Relaxed surfaces of Sc3IrO (Cmcm)

Miller indices refer to the conventional cell with roughly a = 3.3 Å, b = 11.5 Å, c = 8.5 Å. A slab's termination, or an adsorbate's site, needn't be the most stable one. Unless it was free, the lattice is the bulk crystal's, which may come from another functional.

A (010) slab with Sc2 beyond the crystal's formula (8 Ir, 8 O and 26 Sc atoms), relaxed in r2SCAN:
42
Lattice="3.2943 0 0 0 16.9527 0 0 0 27.6603" pbc="T T F"
Sc 0 10.612 7.556
O 0 8.627 8.216
O 0 12.584 8.243
Sc 0 6.636 8.69
Sc 0 14.568 8.725
Sc 1.647 9.088 9.599
Sc 1.647 12.114 9.627
Sc 1.647 0.473 9.717
Sc 1.647 3.759 9.671
Ir 1.647 6.363 10.728
Ir 1.647 14.828 10.769
Ir 0 2.127 11.002
Ir 0 10.594 11.183
Sc 0 7.967 12.246
Sc 0 4.745 12.265
Sc 0 13.241 12.3
Sc 0 16.43 12.32
Sc 1.647 2.123 13.158
Sc 1.647 10.593 13.283
O 1.647 0 13.83
O 1.647 4.234 13.792
O 1.647 8.476 13.83
O 1.647 12.718 13.869
Sc 1.647 6.36 14.378
Sc 1.647 14.83 14.503
Sc 0 0.523 15.34
Sc 0 3.712 15.36
Sc 0 8.986 15.414
Sc 0 12.208 15.395
Ir 0 6.359 16.477
Ir 0 14.826 16.659
Ir 1.647 2.125 16.892
Ir 1.647 10.589 16.932
Sc 1.647 16.479 17.943
Sc 1.647 4.839 18.033
Sc 1.647 13.193 17.989
Sc 1.647 7.865 18.062
Sc 0 2.385 18.935
Sc 0 10.317 18.97
O 0 4.369 19.417
O 0 8.326 19.444
Sc 0 6.341 20.104

A (010) slab (4 Ir, 4 O and 12 Sc atoms), relaxed in r2SCAN:
20
Lattice="3.2943 0 0 0 8.4763 0 0 0 26.4353" pbc="T T F"
O 0 8.316 7.734
Sc 0 6.423 8.177
Sc 1.647 0.548 8.716
Sc 1.647 3.687 9.212
Ir 1.647 6.269 10.206
Ir 0 2.118 10.491
Sc 0 7.964 11.559
Sc 0 4.706 11.731
Sc 1.647 2.074 12.634
O 1.647 0 13.218
O 1.647 4.238 13.218
Sc 1.647 6.402 13.801
Sc 0 3.771 14.704
Sc 0 0.512 14.876
Ir 0 6.358 15.945
Ir 1.647 2.207 16.23
Sc 1.647 4.79 17.223
Sc 1.647 7.928 17.72
Sc 0 2.053 18.258
O 0 0.161 18.701

A (010) slab with Sc2O2 beyond the crystal's formula (8 Ir, 10 O and 26 Sc atoms), relaxed in r2SCAN:
44
Lattice="3.2943 0 0 0 16.9527 0 0 0 27.6603" pbc="T T F"
Sc 0 10.705 7.587
O 0 12.672 8.241
O 0 8.71 8.251
O 0 16.669 8.347
Sc 0 6.716 8.726
Sc 0 14.728 8.742
Sc 1.647 0.418 9.337
Sc 1.647 9.183 9.627
Sc 1.647 12.249 9.62
Sc 1.647 3.732 9.731
Ir 1.647 6.374 10.728
Ir 1.647 14.752 10.856
Ir 0 2.146 11.032
Ir 0 10.664 11.196
Sc 0 7.969 12.225
Sc 0 16.432 12.246
Sc 0 4.726 12.255
Sc 0 13.196 12.367
Sc 1.647 2.099 13.186
Sc 1.647 10.576 13.302
O 1.647 0 13.83
O 1.647 4.248 13.755
O 1.647 8.476 13.83
O 1.647 12.704 13.905
Sc 1.647 6.376 14.358
Sc 1.647 14.854 14.474
Sc 0 3.757 15.293
Sc 0 0.521 15.415
Sc 0 8.984 15.435
Sc 0 12.226 15.406
Ir 0 6.289 16.465
Ir 0 14.807 16.628
Ir 1.647 2.2 16.805
Ir 1.647 10.579 16.933
Sc 1.647 13.22 17.929
Sc 1.647 4.704 18.041
Sc 1.647 7.77 18.033
Sc 1.647 16.535 18.323
Sc 0 2.224 18.918
Sc 0 10.237 18.934
O 0 0.283 19.313
O 0 4.281 19.419
O 0 8.242 19.409
Sc 0 6.248 20.073

A (010) slab with O2 beyond the crystal's formula (8 Ir, 10 O and 24 Sc atoms), relaxed in r2SCAN:
42
Lattice="3.2943 0 0 0 16.9527 0 0 0 26.4353" pbc="T T F"
O 0 12.922 7.705
O 0 16.842 7.732
O 0 8.339 7.839
Sc 0 14.881 8.166
Sc 0 6.441 8.269
Sc 1.647 0.523 8.723
Sc 1.647 12.284 8.696
Sc 1.647 9.039 8.83
Sc 1.647 3.686 9.322
Ir 1.647 14.875 10.231
Ir 1.647 6.251 10.287
Ir 0 10.627 10.446
Ir 0 2.137 10.585
Sc 0 13.156 11.517
Sc 0 7.939 11.629
Sc 0 16.528 11.603
Sc 0 4.711 11.855
Sc 1.647 10.544 12.544
Sc 1.647 2.127 12.748
O 1.647 12.691 13.098
O 1.647 0 13.218
O 1.647 8.476 13.218
O 1.647 4.262 13.337
Sc 1.647 14.826 13.687
Sc 1.647 6.409 13.891
Sc 0 12.242 14.58
Sc 0 0.425 14.832
Sc 0 9.014 14.806
Sc 0 3.797 14.918
Ir 0 14.816 15.85
Ir 0 6.325 15.99
Ir 1.647 10.702 16.148
Ir 1.647 2.078 16.205
Sc 1.647 13.266 17.113
Sc 1.647 7.914 17.605
Sc 1.647 4.669 17.739
Sc 1.647 16.43 17.713
Sc 0 10.511 18.166
Sc 0 2.072 18.27
O 0 8.614 18.597
O 0 0.111 18.703
O 0 4.031 18.73

A (010) slab with Sc2O4 beyond the crystal's formula (8 Ir, 12 O and 26 Sc atoms), relaxed in r2SCAN:
46
Lattice="3.2943 0 0 0 16.9527 0 0 0 27.6603" pbc="T T F"
Sc 0 10.708 7.642
O 0 8.707 8.247
O 0 4.646 8.265
O 0 12.669 8.331
O 0 16.688 8.468
Sc 0 6.603 8.684
Sc 0 14.732 8.843
Sc 1.647 3.929 9.247
Sc 1.647 0.45 9.45
Sc 1.647 9.109 9.612
Sc 1.647 12.223 9.701
Ir 1.647 6.52 10.77
Ir 1.647 14.718 10.946
Ir 0 2.206 10.973
Ir 0 10.649 11.258
Sc 0 4.731 12.064
Sc 0 8.065 12.277
Sc 0 16.398 12.308
Sc 0 13.181 12.475
Sc 1.647 2.1 13.085
Sc 1.647 10.618 13.405
O 1.647 4.239 13.644
O 1.647 0 13.83
O 1.647 8.476 13.83
O 1.647 12.714 14.017
Sc 1.647 6.335 14.255
Sc 1.647 14.852 14.575
Sc 0 3.771 15.185
Sc 0 0.554 15.352
Sc 0 8.887 15.384
Sc 0 12.221 15.597
Ir 0 6.303 16.403
Ir 1.647 2.234 16.714
Ir 0 14.747 16.687
Ir 1.647 10.433 16.89
Sc 1.647 4.73 17.959
Sc 1.647 7.844 18.048
Sc 1.647 16.503 18.21
Sc 1.647 13.024 18.414
Sc 0 2.22 18.817
Sc 0 10.349 18.976
O 0 0.265 19.193
O 0 4.284 19.329
O 0 8.246 19.413
O 0 12.307 19.395
Sc 0 6.245 20.018

A (010) slab with Ir2Sc6 beyond the crystal's formula (8 Ir, 6 O and 24 Sc atoms), relaxed in r2SCAN:
38
Lattice="6.5885 0 0 0 8.4763 0 0 0 26.4353" pbc="T T F"
O 0 8.314 7.765
Sc 0 6.383 8.152
Sc 3.294 6.25 8.327
Sc 1.54 0.49 8.901
Sc 5.048 0.49 8.901
Sc 1.628 3.639 9.168
Sc 4.961 3.639 9.168
Ir 1.609 6.306 10.206
Ir 4.98 6.306 10.206
Ir 3.294 2.04 10.382
Ir 0 2.092 10.505
Sc 3.294 7.977 11.568
Sc 0 4.721 11.726
Sc 3.294 4.74 11.697
Sc 0 7.968 11.664
Sc 1.678 2.094 12.605
Sc 4.911 2.094 12.605
O 1.687 0 13.218
O 4.902 0 13.218
O 1.664 4.238 13.218
O 4.925 4.238 13.218
Sc 1.678 6.382 13.83
Sc 4.911 6.382 13.83
Sc 3.294 3.736 14.738
Sc 0 3.755 14.709
Sc 0 0.508 14.771
Sc 3.294 0.499 14.867
Ir 0 6.384 15.93
Ir 3.294 6.437 16.053
Ir 1.609 2.17 16.23
Ir 4.98 2.17 16.23
Sc 1.628 4.837 17.267
Sc 4.961 4.837 17.267
Sc 1.54 7.987 17.534
Sc 5.048 7.987 17.534
Sc 3.294 2.227 18.108
Sc 0 2.093 18.284
O 0 0.163 18.67

A (010) slab with Ir2Sc4 beyond the crystal's formula (8 Ir, 6 O and 22 Sc atoms), relaxed in r2SCAN:
36
Lattice="3.2943 0 0 0 16.9527 0 0 0 26.4353" pbc="T T F"
O 0 12.68 7.774
Sc 0 14.599 8.142
Sc 1.647 11.846 8.669
Sc 1.647 0.702 9.15
Sc 1.647 8.425 9.115
Sc 1.647 3.947 9.316
Ir 1.647 15.091 10.085
Ir 0 10.124 10.233
Ir 1.647 6.195 10.549
Ir 0 2.267 10.56
Sc 0 13.322 11.333
Sc 0 16.568 11.667
Sc 0 7.837 11.838
Sc 0 4.74 12.054
Sc 1.647 10.58 12.245
Sc 1.647 2.164 12.772
O 1.647 12.717 12.857
O 1.647 0 13.218
O 1.647 8.476 13.218
O 1.647 4.236 13.578
Sc 1.647 14.789 13.664
Sc 1.647 6.373 14.19
Sc 0 12.213 14.382
Sc 0 9.115 14.598
Sc 0 0.385 14.769
Sc 0 3.631 15.102
Ir 1.647 10.758 15.887
Ir 0 14.686 15.876
Ir 0 6.829 16.202
Ir 1.647 1.861 16.35
Sc 1.647 13.005 17.12
Sc 1.647 8.528 17.321
Sc 1.647 16.251 17.285
Sc 1.647 5.107 17.767
Sc 0 2.354 18.293
O 0 4.273 18.661

A (010) slab with IrScO beyond the crystal's formula (8 Ir, 8 O and 22 Sc atoms), relaxed in r2SCAN:
38
Lattice="6.5885 0 0 0 8.4763 0 0 0 26.4353" pbc="T T F"
O 0 4.424 7.93
O 0 8.291 7.93
Sc 0 6.357 8.471
Sc 1.556 0.472 9.027
Sc 5.032 0.472 9.027
Sc 1.556 3.766 9.027
Sc 5.032 3.766 9.027
Ir 1.988 6.357 10.195
Ir 4.601 6.357 10.195
Ir 3.294 2.119 10.435
Ir 0 2.119 10.521
Sc 0 4.828 11.626
Sc 0 7.887 11.626
Sc 3.294 4.602 11.718
Sc 3.294 8.113 11.718
Sc 1.635 2.119 12.621
Sc 4.954 2.119 12.621
O 1.642 0 13.218
O 4.947 0 13.218
O 1.642 4.238 13.218
O 4.947 4.238 13.218
Sc 1.635 6.357 13.814
Sc 4.954 6.357 13.814
Sc 3.294 0.364 14.717
Sc 3.294 3.875 14.717
Sc 0 0.59 14.809
Sc 0 3.649 14.809
Ir 0 6.357 15.914
Ir 3.294 6.357 16
Ir 1.988 2.119 16.24
Ir 4.601 2.119 16.24
Sc 1.556 4.71 17.408
Sc 5.032 4.71 17.408
Sc 1.556 8.004 17.408
Sc 5.032 8.004 17.408
Sc 0 2.119 17.964
O 0 0.186 18.505
O 0 4.052 18.505
